Relaxed surfaces of HfBiRh (F-43m)

Miller indices refer to the conventional cell with roughly a = 6.4 Å. A slab's termination, or an adsorbate's site, needn't be the most stable one. Unless it was free, the lattice is the bulk crystal's, which may come from another functional.

A (100) slab (10 Bi, 10 Hf and 10 Rh atoms), relaxed in r2SCAN+rVV10:
30
Lattice="6.355 0 0 0 6.355 0 0 0 30.8874" pbc="T T F"
Rh 1.589 4.766 7.841
Bi 3.386 0.209 8.84
Bi 6.146 2.969 8.84
Hf 3.033 3.322 9.242
Hf 0.145 6.21 9.242
Rh 1.589 1.589 10.705
Rh 4.766 4.766 10.705
Hf 0.002 3.18 12.212
Hf 3.175 6.353 12.212
Bi 6.353 0.002 12.304
Bi 3.179 3.175 12.304
Rh 4.766 1.589 13.848
Rh 1.589 4.766 13.852
Hf 0.001 0 15.444
Bi 3.179 0 15.444
Hf 3.176 3.177 15.444
Bi 6.353 3.177 15.444
Rh 1.589 1.589 17.036
Rh 4.766 4.766 17.04
Bi 3.179 3.18 18.583
Bi 6.353 6.353 18.583
Hf 3.175 0.002 18.676
Hf 0.002 3.175 18.676
Rh 4.766 1.589 20.182
Rh 1.589 4.766 20.182
Hf 0.145 0.145 21.646
Hf 3.033 3.033 21.646
Bi 6.146 3.386 22.048
Bi 3.386 6.146 22.048
Rh 1.589 1.589 23.047

A (100) slab (5 Bi, 5 Hf and 5 Rh atoms), relaxed in r2SCAN+rVV10 with the first 6 atoms held:
15
Lattice="4.4936 0 0 0 4.4936 0 0 0 29.2987" pbc="T T F"
Hf 0 0 12.266
Bi 2.247 2.247 12.266
Rh 0 2.247 13.855
Bi 0 0 15.444
Hf 2.247 2.247 15.444
Rh 2.247 0 17.032
Rh 0 2.247 7.705
Bi 0 0 9.044
Hf 2.247 2.247 9.116
Rh 2.247 0 10.701
Bi 2.247 2.247 18.576
Hf 0 0 18.656
Rh 0 2.247 20.184
Hf 2.247 2.247 21.623
Bi 0 0 22.044

A (110) slab (7 Bi, 7 Hf and 7 Rh atoms), relaxed in r2SCAN+rVV10:
21
Lattice="4.4936 0 0 0 6.355 0 0 0 28.4809" pbc="T T F"
Bi 0 3.351 7.203
Hf 0 0.097 7.683
Rh 2.247 1.569 7.661
Hf 2.247 3.125 9.669
Rh 0 4.77 9.734
Bi 2.247 6.289 9.808
Rh 2.247 1.554 12.005
Bi 0 3.151 11.972
Hf 0 6.332 12.01
Hf 2.247 3.142 14.24
Rh 0 4.734 14.24
Bi 2.247 6.317 14.24
Rh 2.247 1.554 16.476
Bi 0 3.151 16.509
Hf 0 6.332 16.471
Rh 0 4.77 18.747
Bi 2.247 6.289 18.673
Hf 2.247 3.125 18.812
Hf 0 0.097 20.798
Rh 2.247 1.569 20.82
Bi 0 3.351 21.278

A (111) slab (4 Bi, 4 Hf and 4 Rh atoms), relaxed in r2SCAN+rVV10 with the first 6 atoms held:
12
Lattice="4.4936 0 0 -2.2468 3.8916 0 0 0 27.8417" pbc="T T F"
Bi 2.247 1.297 11.169
Rh 0 0 12.086
Hf 0 2.594 13.004
Bi 0 0 14.838
Rh 0 2.594 15.755
Hf 2.247 1.297 16.673
Bi 0 2.594 7.565
Rh 2.247 1.297 8.454
Hf 0 0 9.304
Bi 0 2.594 18.508
Rh 2.247 1.297 19.474
Hf 0 0 20.249

A (331) slab (10 Bi, 10 Hf and 10 Rh atoms), relaxed in r2SCAN+rVV10 with the first 12 atoms held:
30
Lattice="4.4936 0 0 2.2468 9.7937 0 0 0 28.8504" pbc="T T F"
Bi 4.494 4.124 11.874
Rh 2.247 2.577 12.238
Hf 4.494 1.031 12.603
Bi 2.247 7.732 13.332
Rh 4.494 6.185 13.696
Hf 2.247 4.639 14.061
Bi 2.247 1.546 14.79
Rh 0 0 15.154
Hf 4.494 8.247 15.519
Bi 4.494 5.155 16.248
Rh 2.247 3.608 16.612
Hf 4.494 2.062 16.977
Bi 4.494 3.018 7.452
Rh 2.247 1.517 8.035
Hf 4.494 0.023 8.39
Bi 2.247 6.78 8.682
Rh 4.494 5.118 9.338
Hf 2.247 3.639 9.63
Bi 2.247 0.484 10.506
Rh 2.247 8.757 10.772
Hf 4.494 7.154 11.062
Bi 2.247 8.757 17.718
Rh 4.494 7.238 18.093
Hf 2.247 5.67 18.477
Bi 2.247 2.491 19.099
Rh 4.494 1.007 19.573
Hf 4.494 9.242 19.89
Rh 2.247 4.584 20.794
Bi 4.494 6.374 20.883
Hf 4.494 3.213 21.069
